Relaxed structures from a DFT study of an adlayer of OH on Al-terminated RuAl(100)

They can include metastable forms and reference structures, such as a clean host or a free molecule. Learned potentials proposed many of the starting structures, and made any amorphous part.

A slab (Al48H8O8Ru36), relaxed in rev-vdW-DF2 with the first 48 atoms held:
100
Lattice="10.7907 0 0 -4.1503 9.9606 0 0 0 25" pbc="T T F"
Al 0 0 6
Al 4.15 0.83 6
Al 8.3 1.66 6
Al 1.66 2.49 6
Al 5.81 3.32 6
Al -0.83 4.15 6
Al 3.32 4.98 6
Al 7.471 5.81 6
Al 0.83 6.64 6
Al 4.98 7.471 6
Al -1.66 8.3 6
Al 2.49 9.131 6
Ru 2.075 0.415 7.496
Ru 6.225 1.245 7.496
Ru -0.415 2.075 7.496
Ru 3.735 2.905 7.496
Ru 7.886 3.735 7.496
Ru 1.245 4.565 7.496
Ru 5.395 5.395 7.496
Ru -1.245 6.225 7.496
Ru 2.905 7.056 7.496
Ru 7.055 7.886 7.496
Ru 0.415 8.716 7.496
Ru 4.565 9.546 7.496
Al 0 0 8.993
Al 4.15 0.83 8.993
Al 8.3 1.66 8.993
Al 1.66 2.49 8.993
Al 5.81 3.32 8.993
Al -0.83 4.15 8.993
Al 3.32 4.98 8.993
Al 7.471 5.81 8.993
Al 0.83 6.64 8.993
Al 4.98 7.471 8.993
Al -1.66 8.3 8.993
Al 2.49 9.131 8.993
Ru 2.075 0.415 10.489
Ru 6.225 1.245 10.489
Ru -0.415 2.075 10.489
Ru 3.735 2.905 10.489
Ru 7.886 3.735 10.489
Ru 1.245 4.565 10.489
Ru 5.395 5.395 10.489
Ru -1.245 6.225 10.489
Ru 2.905 7.056 10.489
Ru 7.055 7.886 10.489
Ru 0.415 8.716 10.489
Ru 4.565 9.546 10.489
Al 8.301 1.66 11.911
Al -0.83 4.15 11.911
Al 0.83 6.64 11.911
Al 2.49 9.131 11.911
Al 4.101 0.864 12.035
Al 1.71 2.457 12.035
Al 5.761 3.354 12.035
Al 3.37 4.947 12.035
Al 7.421 5.844 12.035
Al 5.03 7.437 12.035
Al -1.71 8.334 12.035
Al -4.101 9.927 12.035
Ru 6.281 1.211 13.415
Ru -0.471 2.109 13.415
Ru 7.941 3.701 13.415
Ru 1.189 4.599 13.415
Ru -1.189 6.191 13.415
Ru 2.849 7.089 13.415
Ru 0.471 8.681 13.415
Ru 4.509 9.58 13.415
Ru 2.075 0.415 13.735
Ru 3.735 2.905 13.735
Ru 5.395 5.395 13.735
Ru 7.055 7.886 13.735
Al 10.655 0.092 14.912
Al 4.286 0.738 14.912
Al 1.524 2.583 14.912
Al 5.946 3.228 14.912
Al 3.184 5.073 14.912
Al 7.606 5.718 14.912
Al 4.844 7.563 14.912
Al -1.524 8.208 14.912
Al 8.3 1.66 15.01
Al -0.83 4.15 15.01
Al 0.83 6.64 15.01
Al 2.49 9.13 15.01
O 9.565 0.835 16.355
O 7.036 2.485 16.355
O 0.435 3.326 16.356
O 8.695 4.974 16.355
O 2.095 5.816 16.355
O -0.435 7.465 16.356
O 3.755 8.306 16.356
O 1.225 9.955 16.356
H 9.121 0.145 16.897
H 5.818 0.683 16.898
H -0.009 2.637 16.897
H 7.481 3.175 16.896
H 1.651 5.127 16.897
H -1.652 5.663 16.898
H 3.311 7.616 16.897
H 0.009 8.155 16.897

A slab (Al48H8O8Ru36), relaxed in rev-vdW-DF2 with the first 48 atoms held:
100
Lattice="10.7907 0 0 -4.1503 9.9606 0 0 0 25" pbc="T T F"
Al 0 0 6
Al 4.15 0.83 6
Al 8.3 1.66 6
Al 1.66 2.49 6
Al 5.81 3.32 6
Al -0.83 4.15 6
Al 3.32 4.98 6
Al 7.471 5.81 6
Al 0.83 6.64 6
Al 4.98 7.471 6
Al -1.66 8.3 6
Al 2.49 9.131 6
Ru 2.075 0.415 7.496
Ru 6.225 1.245 7.496
Ru -0.415 2.075 7.496
Ru 3.735 2.905 7.496
Ru 7.886 3.735 7.496
Ru 1.245 4.565 7.496
Ru 5.395 5.395 7.496
Ru -1.245 6.225 7.496
Ru 2.905 7.056 7.496
Ru 7.055 7.886 7.496
Ru 0.415 8.716 7.496
Ru 4.565 9.546 7.496
Al 0 0 8.993
Al 4.15 0.83 8.993
Al 8.3 1.66 8.993
Al 1.66 2.49 8.993
Al 5.81 3.32 8.993
Al -0.83 4.15 8.993
Al 3.32 4.98 8.993
Al 7.471 5.81 8.993
Al 0.83 6.64 8.993
Al 4.98 7.471 8.993
Al -1.66 8.3 8.993
Al 2.49 9.131 8.993
Ru 2.075 0.415 10.489
Ru 6.225 1.245 10.489
Ru -0.415 2.075 10.489
Ru 3.735 2.905 10.489
Ru 7.886 3.735 10.489
Ru 1.245 4.565 10.489
Ru 5.395 5.395 10.489
Ru -1.245 6.225 10.489
Ru 2.905 7.056 10.489
Ru 7.055 7.886 10.489
Ru 0.415 8.716 10.489
Ru 4.565 9.546 10.489
Al 0.031 0.065 12.001
Al 4.102 0.786 12.017
Al 8.321 1.689 12.019
Al 1.644 2.441 12.022
Al 5.855 3.353 11.984
Al -0.829 4.069 11.997
Al 3.356 5.011 11.992
Al 7.451 5.754 11.957
Al 0.877 6.693 11.97
Al 4.925 7.428 11.961
Al -1.648 8.376 11.995
Al 2.438 9.12 11.998
Ru -1.233 6.226 13.314
Ru 6.174 1.284 13.444
Ru 1.289 4.584 13.391
Ru 6.992 7.864 13.366
Ru 4.562 9.498 13.388
Ru 3.787 2.925 13.454
Ru 5.414 5.41 13.518
Ru 7.935 3.741 13.641
Ru 2.897 7.067 13.602
Ru 2.051 0.42 13.684
Ru -0.42 2.062 13.729
Ru 0.404 8.687 13.663
Al 7.561 5.899 14.829
Al 8.206 1.534 14.911
Al 1.738 2.611 14.927
Al -0.723 4.26 14.908
Al 0.772 6.538 14.901
Al -1.756 8.198 14.854
Al 2.539 9.226 14.889
Al 6.556 9.823 14.918
Al 4.155 0.827 15.012
Al 5.856 3.369 14.966
Al 3.314 4.978 15.1
Al 4.954 7.407 15.095
O 7.458 0.363 16.34
O 2.519 3.651 16.314
O -0.1 5.482 16.279
O -2.477 7.033 16.291
O 5.829 8.691 16.342
O 4.265 6.095 16.362
O 5.68 3.589 16.725
H -0.825 5.953 16.749
O 4.395 1.075 16.791
H 7.618 7.481 16.822
H 6.744 0.765 16.883
H 3.153 3.187 16.899
H 4.883 5.511 16.866
H 5.178 9.134 16.929
H 5.316 2.797 17.171
H 3.954 0.453 17.391

A slab (Al48H10O10Ru36), relaxed in rev-vdW-DF2 with the first 48 atoms held:
104
Lattice="10.7907 0 0 -4.1503 9.9606 0 0 0 25" pbc="T T F"
Al 0 0 6
Al 4.15 0.83 6
Al 8.3 1.66 6
Al 1.66 2.49 6
Al 5.81 3.32 6
Al -0.83 4.15 6
Al 3.32 4.98 6
Al 7.471 5.81 6
Al 0.83 6.64 6
Al 4.98 7.471 6
Al -1.66 8.3 6
Al 2.49 9.131 6
Ru 2.075 0.415 7.496
Ru 6.225 1.245 7.496
Ru -0.415 2.075 7.496
Ru 3.735 2.905 7.496
Ru 7.886 3.735 7.496
Ru 1.245 4.565 7.496
Ru 5.395 5.395 7.496
Ru -1.245 6.225 7.496
Ru 2.905 7.056 7.496
Ru 7.055 7.886 7.496
Ru 0.415 8.716 7.496
Ru 4.565 9.546 7.496
Al 0 0 8.993
Al 4.15 0.83 8.993
Al 8.3 1.66 8.993
Al 1.66 2.49 8.993
Al 5.81 3.32 8.993
Al -0.83 4.15 8.993
Al 3.32 4.98 8.993
Al 7.471 5.81 8.993
Al 0.83 6.64 8.993
Al 4.98 7.471 8.993
Al -1.66 8.3 8.993
Al 2.49 9.131 8.993
Ru 2.075 0.415 10.489
Ru 6.225 1.245 10.489
Ru -0.415 2.075 10.489
Ru 3.735 2.905 10.489
Ru 7.886 3.735 10.489
Ru 1.245 4.565 10.489
Ru 5.395 5.395 10.489
Ru -1.245 6.225 10.489
Ru 2.905 7.056 10.489
Ru 7.055 7.886 10.489
Ru 0.415 8.716 10.489
Ru 4.565 9.546 10.489
Al 4.138 0.849 11.9
Al 5.793 3.342 11.915
Al 8.308 1.611 11.976
Al 1.663 2.508 12.008
Al -0.823 4.132 11.97
Al 3.305 4.969 12.018
Al 7.428 5.825 11.972
Al 0.865 6.641 11.977
Al 5.012 7.46 12.048
Al -1.704 8.33 11.962
Al 2.533 9.132 11.979
Al -4.135 9.937 12.005
Ru 7.821 3.704 13.41
Ru -1.28 6.264 13.378
Ru 0.395 8.792 13.389
Ru 2.174 0.445 13.495
Ru 6.109 1.323 13.482
Ru -0.432 2.076 13.535
Ru 1.211 4.582 13.544
Ru 5.386 5.318 13.51
Ru 3.843 2.823 13.552
Ru 2.913 7.056 13.566
Ru 4.561 9.52 13.564
Ru 7.183 7.787 13.743
Al -4.125 9.949 14.738
Al -0.897 4.174 14.812
Al 0.781 6.715 14.808
Al 8.283 1.64 14.858
Al 1.61 2.526 14.921
Al 3.241 4.965 14.943
Al 2.471 9.145 14.855
Al 7.579 5.637 15.05
Al 4.988 7.455 15.016
Al -1.436 8.381 15.138
Al 4.476 0.785 15.459
Al 6.143 3.232 15.45
O 6.466 4.847 16.34
O -0.268 7.239 16.278
O -1.06 9.853 16.338
O -1.621 4.906 16.363
O 4.834 2.348 16.463
O 7.581 2.253 16.462
O 1.698 9.705 16.453
H 2.42 0.565 16.649
O 1.704 2.21 16.704
O 3.344 4.717 16.72
H 5.809 5.536 16.682
H -0.73 6.46 16.683
H 4.146 3.002 16.757
O 5.016 7.045 16.754
H 8.704 4.301 16.976
H 1.284 9.047 17.047
H 7.179 1.594 17.064
H 2.559 4.282 17.1
H 4.2 6.648 17.115
H 0.868 2.256 17.197

A slab (Al48H10O10Ru36), relaxed in rev-vdW-DF2 with the first 48 atoms held:
104
Lattice="10.7907 0 0 -4.1503 9.9606 0 0 0 25" pbc="T T F"
Al 0 0 6
Al 4.15 0.83 6
Al 8.3 1.66 6
Al 1.66 2.49 6
Al 5.81 3.32 6
Al -0.83 4.15 6
Al 3.32 4.98 6
Al 7.471 5.81 6
Al 0.83 6.64 6
Al 4.98 7.471 6
Al -1.66 8.3 6
Al 2.49 9.131 6
Ru 2.075 0.415 7.496
Ru 6.225 1.245 7.496
Ru -0.415 2.075 7.496
Ru 3.735 2.905 7.496
Ru 7.886 3.735 7.496
Ru 1.245 4.565 7.496
Ru 5.395 5.395 7.496
Ru -1.245 6.225 7.496
Ru 2.905 7.056 7.496
Ru 7.055 7.886 7.496
Ru 0.415 8.716 7.496
Ru 4.565 9.546 7.496
Al 0 0 8.993
Al 4.15 0.83 8.993
Al 8.3 1.66 8.993
Al 1.66 2.49 8.993
Al 5.81 3.32 8.993
Al -0.83 4.15 8.993
Al 3.32 4.98 8.993
Al 7.471 5.81 8.993
Al 0.83 6.64 8.993
Al 4.98 7.471 8.993
Al -1.66 8.3 8.993
Al 2.49 9.131 8.993
Ru 2.075 0.415 10.489
Ru 6.225 1.245 10.489
Ru -0.415 2.075 10.489
Ru 3.735 2.905 10.489
Ru 7.886 3.735 10.489
Ru 1.245 4.565 10.489
Ru 5.395 5.395 10.489
Ru -1.245 6.225 10.489
Ru 2.905 7.056 10.489
Ru 7.055 7.886 10.489
Ru 0.415 8.716 10.489
Ru 4.565 9.546 10.489
Al 7.444 5.787 11.894
Al -1.645 8.328 11.891
Al 4.151 0.86 11.991
Al 8.29 1.665 11.982
Al 1.681 2.485 12.016
Al 5.795 3.301 11.999
Al -0.803 4.165 11.984
Al 3.332 4.968 12.021
Al 0.828 6.606 11.985
Al 4.995 7.492 11.99
Al 2.488 9.142 12.001
Al 6.616 9.94 11.991
Ru 0.372 8.695 13.431
Ru 2.031 0.32 13.472
Ru -0.386 2.078 13.513
Ru 7.896 3.814 13.465
Ru 5.454 5.456 13.478
Ru -1.41 6.343 13.482
Ru 2.908 7.055 13.511
Ru 4.556 9.535 13.517
Ru 6.188 1.238 13.589
Ru 3.752 2.893 13.595
Ru 1.251 4.563 13.562
Ru 7.239 7.778 13.554
Al 8.307 1.7 14.727
Al 0.804 6.621 14.838
Al 10.728 0.005 14.942
Al 4.084 0.749 14.907
Al 5.864 3.372 14.905
Al -0.809 4.165 14.864
Al 4.987 7.51 14.924
Al 1.667 2.489 14.983
Al 3.334 4.999 14.971
Al 2.473 9.108 14.966
Al 7.678 5.493 15.553
Al -1.392 8.162 15.556
O -0.917 9.814 16.346
O 6.349 4.428 16.397
O 0.07 7.237 16.426
O -1.602 4.666 16.456
O -2.734 7.129 16.457
O 1.773 2.25 16.74
O 3.668 5.045 16.739
O 5.171 7.496 16.703
O 2.209 8.908 16.715
O -4.067 9.913 16.707
H 2.586 0.472 16.779
H 5.51 4.784 16.801
H 7.241 7.586 16.773
H 0.737 7.858 16.848
H 1 1.798 17.136
H -1.126 5.269 17.062
H 4.643 6.79 17.131
H 2.986 8.652 17.241
H 6.056 9.354 17.15
H 3.173 4.396 17.273

A slab (Al48H10O10Ru36), relaxed in rev-vdW-DF2 with the first 48 atoms held:
104
Lattice="10.7907 0 0 -4.1503 9.9606 0 0 0 25" pbc="T T F"
Al 0 0 6
Al 4.15 0.83 6
Al 8.3 1.66 6
Al 1.66 2.49 6
Al 5.81 3.32 6
Al -0.83 4.15 6
Al 3.32 4.98 6
Al 7.471 5.81 6
Al 0.83 6.64 6
Al 4.98 7.471 6
Al -1.66 8.3 6
Al 2.49 9.131 6
Ru 2.075 0.415 7.496
Ru 6.225 1.245 7.496
Ru -0.415 2.075 7.496
Ru 3.735 2.905 7.496
Ru 7.886 3.735 7.496
Ru 1.245 4.565 7.496
Ru 5.395 5.395 7.496
Ru -1.245 6.225 7.496
Ru 2.905 7.056 7.496
Ru 7.055 7.886 7.496
Ru 0.415 8.716 7.496
Ru 4.565 9.546 7.496
Al 0 0 8.993
Al 4.15 0.83 8.993
Al 8.3 1.66 8.993
Al 1.66 2.49 8.993
Al 5.81 3.32 8.993
Al -0.83 4.15 8.993
Al 3.32 4.98 8.993
Al 7.471 5.81 8.993
Al 0.83 6.64 8.993
Al 4.98 7.471 8.993
Al -1.66 8.3 8.993
Al 2.49 9.131 8.993
Ru 2.075 0.415 10.489
Ru 6.225 1.245 10.489
Ru -0.415 2.075 10.489
Ru 3.735 2.905 10.489
Ru 7.886 3.735 10.489
Ru 1.245 4.565 10.489
Ru 5.395 5.395 10.489
Ru -1.245 6.225 10.489
Ru 2.905 7.056 10.489
Ru 7.055 7.886 10.489
Ru 0.415 8.716 10.489
Ru 4.565 9.546 10.489
Al 4.121 0.821 11.91
Al 0.003 0.006 12.031
Al 8.315 1.614 11.983
Al 1.614 2.527 11.988
Al 5.759 3.334 11.963
Al -0.804 4.148 11.986
Al 3.346 4.953 12.037
Al 7.45 5.86 11.986
Al 0.872 6.646 11.983
Al 5.011 7.441 12.041
Al -1.689 8.331 11.974
Al 2.546 9.091 11.963
Ru 6.135 1.206 13.395
Ru 7.836 3.732 13.352
Ru -1.206 6.282 13.437
Ru 0.434 8.784 13.444
Ru 2.116 0.505 13.472
Ru 3.712 2.798 13.493
Ru 1.242 4.596 13.548
Ru 2.948 7.032 13.516
Ru -0.462 2.1 13.594
Ru 7.079 7.884 13.59
Ru 4.584 9.536 13.573
Ru 5.461 5.284 13.674
Al 8.189 1.674 14.835
Al -0.914 4.242 14.861
Al 7.601 5.781 14.923
Al 0.85 6.688 14.942
Al -1.618 8.354 14.858
Al 2.549 9.094 14.882
Al 0.009 0.025 14.993
Al 1.561 2.571 14.97
Al 3.326 4.983 14.992
Al 5.019 7.438 15.04
Al 5.761 3.071 15.089
Al 4.382 0.367 15.56
O 8.67 4.86 16.232
O 4.589 2.058 16.286
O 7.26 2.461 16.308
O -1.153 9.352 16.378
O 1.689 9.502 16.471
H 3.719 2.397 16.641
O 1.928 2.507 16.718
H 8.21 4.128 16.706
O 1.018 6.938 16.695
O 0.356 0.018 16.753
O 3.261 5.028 16.764
O 5.065 7.582 16.792
H -1.998 9.701 16.785
H 1.418 8.609 16.869
H 6.91 1.865 17.004
H 1.723 6.361 17.061
H 1.39 1.861 17.218
H 2.744 4.305 17.172
H 6.481 9.297 17.232
H 4.609 6.882 17.294

A slab (Al48H12O12Ru36), relaxed in rev-vdW-DF2 with the first 48 atoms held:
108
Lattice="10.7907 0 0 -4.1503 9.9606 0 0 0 25" pbc="T T F"
Al 0 0 6
Al 4.15 0.83 6
Al 8.3 1.66 6
Al 1.66 2.49 6
Al 5.81 3.32 6
Al -0.83 4.15 6
Al 3.32 4.98 6
Al 7.471 5.81 6
Al 0.83 6.64 6
Al 4.98 7.471 6
Al -1.66 8.3 6
Al 2.49 9.131 6
Ru 2.075 0.415 7.496
Ru 6.225 1.245 7.496
Ru -0.415 2.075 7.496
Ru 3.735 2.905 7.496
Ru 7.886 3.735 7.496
Ru 1.245 4.565 7.496
Ru 5.395 5.395 7.496
Ru -1.245 6.225 7.496
Ru 2.905 7.056 7.496
Ru 7.055 7.886 7.496
Ru 0.415 8.716 7.496
Ru 4.565 9.546 7.496
Al 0 0 8.993
Al 4.15 0.83 8.993
Al 8.3 1.66 8.993
Al 1.66 2.49 8.993
Al 5.81 3.32 8.993
Al -0.83 4.15 8.993
Al 3.32 4.98 8.993
Al 7.471 5.81 8.993
Al 0.83 6.64 8.993
Al 4.98 7.471 8.993
Al -1.66 8.3 8.993
Al 2.49 9.131 8.993
Ru 2.075 0.415 10.489
Ru 6.225 1.245 10.489
Ru -0.415 2.075 10.489
Ru 3.735 2.905 10.489
Ru 7.886 3.735 10.489
Ru 1.245 4.565 10.489
Ru 5.395 5.395 10.489
Ru -1.245 6.225 10.489
Ru 2.905 7.056 10.489
Ru 7.055 7.886 10.489
Ru 0.415 8.716 10.489
Ru 4.565 9.546 10.489
Al 4.136 0.84 11.909
Al 5.796 3.33 11.909
Al 7.456 5.82 11.909
Al -1.675 8.31 11.909
Al 8.297 1.658 11.987
Al 1.683 2.48 12.024
Al -0.833 4.148 11.987
Al 3.343 4.97 12.024
Al 0.827 6.638 11.987
Al 5.003 7.46 12.024
Al 2.487 9.129 11.987
Al -4.127 9.95 12.024
Ru 2.192 0.359 13.541
Ru 6.113 1.297 13.46
Ru -0.413 2.083 13.52
Ru 3.852 2.849 13.541
Ru 7.773 3.787 13.46
Ru 1.247 4.573 13.52
Ru 5.512 5.339 13.541
Ru -1.358 6.277 13.46
Ru 2.908 7.063 13.52
Ru 7.172 7.83 13.541
Ru 0.302 8.767 13.46
Ru 4.568 9.553 13.52
Al 8.275 1.657 14.821
Al -0.855 4.147 14.822
Al 0.805 6.637 14.822
Al 2.465 9.128 14.822
Al 0.004 0.043 14.917
Al 1.664 2.533 14.917
Al 3.324 5.023 14.916
Al 4.984 7.513 14.917
Al 4.338 0.569 15.46
Al 5.999 3.059 15.461
Al 7.658 5.549 15.46
Al -1.472 8.04 15.461
O 4.674 2.129 16.439
O 7.479 2.117 16.436
O -1.653 4.607 16.436
O 6.333 4.62 16.439
O -2.797 7.11 16.438
O 0.008 7.098 16.436
O -1.137 9.6 16.439
O 1.668 9.587 16.436
H 2.145 0.025 16.739
O 0.32 0.129 16.683
H 3.806 2.515 16.739
O 1.98 2.619 16.683
H 5.465 5.004 16.74
O 3.64 5.109 16.683
H 7.125 7.495 16.739
O 5.301 7.599 16.683
H 7.121 1.385 16.98
H 8.779 3.874 16.98
H -0.35 6.365 16.98
H 1.309 8.854 16.98
H 1.399 2.05 17.223
H 3.059 4.539 17.223
H 4.719 7.031 17.223
H 6.38 9.52 17.223

A slab (Al48H12O12Ru36), relaxed in rev-vdW-DF2 with the first 48 atoms held:
108
Lattice="10.7907 0 0 -4.1503 9.9606 0 0 0 25" pbc="T T F"
Al 0 0 6
Al 4.15 0.83 6
Al 8.3 1.66 6
Al 1.66 2.49 6
Al 5.81 3.32 6
Al -0.83 4.15 6
Al 3.32 4.98 6
Al 7.471 5.81 6
Al 0.83 6.64 6
Al 4.98 7.471 6
Al -1.66 8.3 6
Al 2.49 9.131 6
Ru 2.075 0.415 7.496
Ru 6.225 1.245 7.496
Ru -0.415 2.075 7.496
Ru 3.735 2.905 7.496
Ru 7.886 3.735 7.496
Ru 1.245 4.565 7.496
Ru 5.395 5.395 7.496
Ru -1.245 6.225 7.496
Ru 2.905 7.056 7.496
Ru 7.055 7.886 7.496
Ru 0.415 8.716 7.496
Ru 4.565 9.546 7.496
Al 0 0 8.993
Al 4.15 0.83 8.993
Al 8.3 1.66 8.993
Al 1.66 2.49 8.993
Al 5.81 3.32 8.993
Al -0.83 4.15 8.993
Al 3.32 4.98 8.993
Al 7.471 5.81 8.993
Al 0.83 6.64 8.993
Al 4.98 7.471 8.993
Al -1.66 8.3 8.993
Al 2.49 9.131 8.993
Ru 2.075 0.415 10.489
Ru 6.225 1.245 10.489
Ru -0.415 2.075 10.489
Ru 3.735 2.905 10.489
Ru 7.886 3.735 10.489
Ru 1.245 4.565 10.489
Ru 5.395 5.395 10.489
Ru -1.245 6.225 10.489
Ru 2.905 7.056 10.489
Ru 7.055 7.886 10.489
Ru 0.415 8.716 10.489
Ru 4.565 9.546 10.489
Al 4.183 0.858 11.925
Al 7.457 5.777 11.911
Al -1.672 8.31 11.882
Al 8.306 1.655 11.983
Al 1.652 2.481 11.994
Al 5.781 3.329 11.966
Al -0.839 4.173 11.999
Al 3.339 4.982 12.02
Al 0.812 6.643 11.998
Al 5 7.471 12.008
Al 2.477 9.129 11.99
Al -4.111 9.935 12.021
Ru 2.238 0.369 13.529
Ru 6.209 1.29 13.478
Ru -0.413 2.075 13.498
Ru 3.73 2.856 13.496
Ru 7.809 3.739 13.471
Ru 1.246 4.577 13.522
Ru 5.481 5.403 13.521
Ru -1.406 6.33 13.528
Ru 2.903 7.07 13.525
Ru 0.282 8.792 13.47
Ru 4.58 9.551 13.499
Ru 7.205 7.768 13.553
Al -0.818 4.16 14.833
Al 0.808 6.644 14.839
Al 2.481 9.13 14.825
Al 0.033 0.01 14.882
Al 8.308 1.638 14.922
Al 1.617 2.515 14.933
Al 3.317 5.028 14.922
Al 4.989 7.531 14.923
Al 5.702 3.217 15.111
Al 4.356 0.524 15.481
Al 7.704 5.417 15.578
Al -1.493 7.922 15.625
O 4.679 2.128 16.347
O -1.704 4.406 16.427
O 6.309 4.47 16.385
O 1.698 9.595 16.446
O 0.053 7.124 16.455
O -1.141 9.551 16.477
O -2.821 6.984 16.562
H 2.161 0.028 16.744
O 0.228 0.084 16.671
O 8.295 1.743 16.711
H 3.847 2.491 16.748
O 1.955 2.566 16.69
O 3.622 5.073 16.692
O 5.31 7.561 16.694
H 8.766 3.543 16.814
H 5.507 4.852 16.827
H 7.072 7.354 16.803
H 6.367 0.265 16.992
H 0.548 7.732 17.041
H 9.053 1.28 17.115
H 6.362 9.347 17.134
H 2.995 4.543 17.22
H 4.716 6.986 17.215
H 1.342 2.066 17.259

A slab (Al48H12O12Ru36), relaxed in rev-vdW-DF2 with the first 48 atoms held:
108
Lattice="10.7907 0 0 -4.1503 9.9606 0 0 0 25" pbc="T T F"
Al 0 0 6
Al 4.15 0.83 6
Al 8.3 1.66 6
Al 1.66 2.49 6
Al 5.81 3.32 6
Al -0.83 4.15 6
Al 3.32 4.98 6
Al 7.471 5.81 6
Al 0.83 6.64 6
Al 4.98 7.471 6
Al -1.66 8.3 6
Al 2.49 9.131 6
Ru 2.075 0.415 7.496
Ru 6.225 1.245 7.496
Ru -0.415 2.075 7.496
Ru 3.735 2.905 7.496
Ru 7.886 3.735 7.496
Ru 1.245 4.565 7.496
Ru 5.395 5.395 7.496
Ru -1.245 6.225 7.496
Ru 2.905 7.056 7.496
Ru 7.055 7.886 7.496
Ru 0.415 8.716 7.496
Ru 4.565 9.546 7.496
Al 0 0 8.993
Al 4.15 0.83 8.993
Al 8.3 1.66 8.993
Al 1.66 2.49 8.993
Al 5.81 3.32 8.993
Al -0.83 4.15 8.993
Al 3.32 4.98 8.993
Al 7.471 5.81 8.993
Al 0.83 6.64 8.993
Al 4.98 7.471 8.993
Al -1.66 8.3 8.993
Al 2.49 9.131 8.993
Ru 2.075 0.415 10.489
Ru 6.225 1.245 10.489
Ru -0.415 2.075 10.489
Ru 3.735 2.905 10.489
Ru 7.886 3.735 10.489
Ru 1.245 4.565 10.489
Ru 5.395 5.395 10.489
Ru -1.245 6.225 10.489
Ru 2.905 7.056 10.489
Ru 7.055 7.886 10.489
Ru 0.415 8.716 10.489
Ru 4.565 9.546 10.489
Al 4.185 0.852 11.922
Al 7.452 5.778 11.916
Al -1.67 8.315 11.883
Al 8.305 1.654 11.982
Al 1.654 2.482 11.992
Al 5.781 3.331 11.966
Al -0.836 4.16 11.988
Al 3.338 4.981 12.02
Al 0.819 6.657 11.999
Al 4.997 7.476 12.009
Al 2.468 9.124 11.998
Al -4.108 9.931 12.023
Ru 2.249 0.37 13.544
Ru 6.21 1.287 13.47
Ru -0.409 2.066 13.489
Ru 3.731 2.851 13.493
Ru 7.808 3.74 13.474
Ru 1.243 4.583 13.52
Ru 5.474 5.408 13.521
Ru -1.382 6.304 13.468
Ru 2.904 7.068 13.529
Ru 7.201 7.773 13.547
Ru 0.253 8.804 13.532
Ru 4.578 9.556 13.505
Al -0.83 4.143 14.802
Al 0.807 6.652 14.846
Al 2.486 9.119 14.843
Al 0.038 0.013 14.887
Al 8.315 1.656 14.922
Al 1.608 2.522 14.929
Al 3.318 5.027 14.924
Al 4.987 7.53 14.924
Al 5.713 3.236 15.102
Al 7.677 5.421 15.515
Al 4.388 0.476 15.579
Al -1.481 8 15.579
O 4.664 2.146 16.32
O -1.643 4.495 16.433
O 6.337 4.462 16.402
O -0.066 6.996 16.439
O -2.821 7.006 16.475
O -1.131 9.562 16.546
O 1.779 9.679 16.456
O 0.223 0.091 16.679
O 8.314 1.776 16.711
H 3.833 2.516 16.716
O 1.93 2.584 16.689
O 3.63 5.057 16.69
H 7.076 7.368 16.744
O 5.321 7.566 16.692
H 2.174 0.041 16.816
H 8.826 3.649 16.849
H 5.543 4.847 16.852
H 6.477 0.356 16.966
H -0.389 6.246 16.98
H 9.069 1.3 17.109
H 6.352 9.354 17.137
H 1.33 2.053 17.245
H 2.995 4.544 17.224
H 4.723 7.006 17.224

A slab (Al48H12O12Ru36), relaxed in rev-vdW-DF2 with the first 48 atoms held:
108
Lattice="10.7907 0 0 -4.1503 9.9606 0 0 0 25" pbc="T T F"
Al 0 0 6
Al 4.15 0.83 6
Al 8.3 1.66 6
Al 1.66 2.49 6
Al 5.81 3.32 6
Al -0.83 4.15 6
Al 3.32 4.98 6
Al 7.471 5.81 6
Al 0.83 6.64 6
Al 4.98 7.471 6
Al -1.66 8.3 6
Al 2.49 9.131 6
Ru 2.075 0.415 7.496
Ru 6.225 1.245 7.496
Ru -0.415 2.075 7.496
Ru 3.735 2.905 7.496
Ru 7.886 3.735 7.496
Ru 1.245 4.565 7.496
Ru 5.395 5.395 7.496
Ru -1.245 6.225 7.496
Ru 2.905 7.056 7.496
Ru 7.055 7.886 7.496
Ru 0.415 8.716 7.496
Ru 4.565 9.546 7.496
Al 0 0 8.993
Al 4.15 0.83 8.993
Al 8.3 1.66 8.993
Al 1.66 2.49 8.993
Al 5.81 3.32 8.993
Al -0.83 4.15 8.993
Al 3.32 4.98 8.993
Al 7.471 5.81 8.993
Al 0.83 6.64 8.993
Al 4.98 7.471 8.993
Al -1.66 8.3 8.993
Al 2.49 9.131 8.993
Ru 2.075 0.415 10.489
Ru 6.225 1.245 10.489
Ru -0.415 2.075 10.489
Ru 3.735 2.905 10.489
Ru 7.886 3.735 10.489
Ru 1.245 4.565 10.489
Ru 5.395 5.395 10.489
Ru -1.245 6.225 10.489
Ru 2.905 7.056 10.489
Ru 7.055 7.886 10.489
Ru 0.415 8.716 10.489
Ru 4.565 9.546 10.489
Al 5.781 3.327 11.928
Al 7.455 5.796 11.944
Al -1.687 8.319 11.904
Al 4.168 0.857 11.962
Al 8.318 1.661 11.955
Al 1.696 2.485 12.024
Al -0.838 4.186 11.983
Al 3.332 4.966 12.029
Al 0.834 6.626 11.983
Al 5.006 7.432 12.014
Al 2.448 9.122 11.974
Al -4.124 9.955 11.999
Ru 4.522 9.542 13.423
Ru 2.171 0.356 13.55
Ru 6.25 1.322 13.482
Ru -0.432 2.121 13.465
Ru 7.784 3.7 13.472
Ru -1.346 6.313 13.462
Ru 2.898 7.058 13.526
Ru 0.292 8.747 13.453
Ru 3.822 2.863 13.558
Ru 1.238 4.571 13.559
Ru 5.49 5.323 13.551
Ru 7.152 7.839 13.554
Al 10.759 0.043 14.788
Al -0.878 4.181 14.815
Al 0.781 6.66 14.844
Al 2.45 9.118 14.802
Al 1.636 2.486 14.908
Al 3.307 5.017 14.939
Al 4.984 7.502 14.874
Al 8.513 1.508 15.087
Al 4.426 0.652 15.373
Al 6.079 3.125 15.428
Al 7.678 5.675 15.402
Al -1.503 8.206 15.47
O 9.828 0.538 16.336
O 4.749 2.206 16.405
O -1.657 4.689 16.424
O 6.372 4.717 16.395
O -0.034 7.199 16.433
O 1.722 9.631 16.423
O -1.055 9.763 16.44
O 7.481 2.203 16.464
O -2.789 7.225 16.47
H 2.449 0.511 16.71
O 1.834 2.239 16.691
O 3.652 5.088 16.708
H 5.517 5.082 16.737
O 5.232 7.715 16.655
H 3.965 2.661 16.779
H 7.125 7.591 16.759
H 5.338 9.69 16.793
H 8.72 3.981 16.961
H -0.433 6.491 16.982
H 1.296 8.929 16.957
H 7.103 1.555 17.095
H 1.01 2.203 17.208
H 4.658 7.153 17.208
H 3.004 4.712 17.326
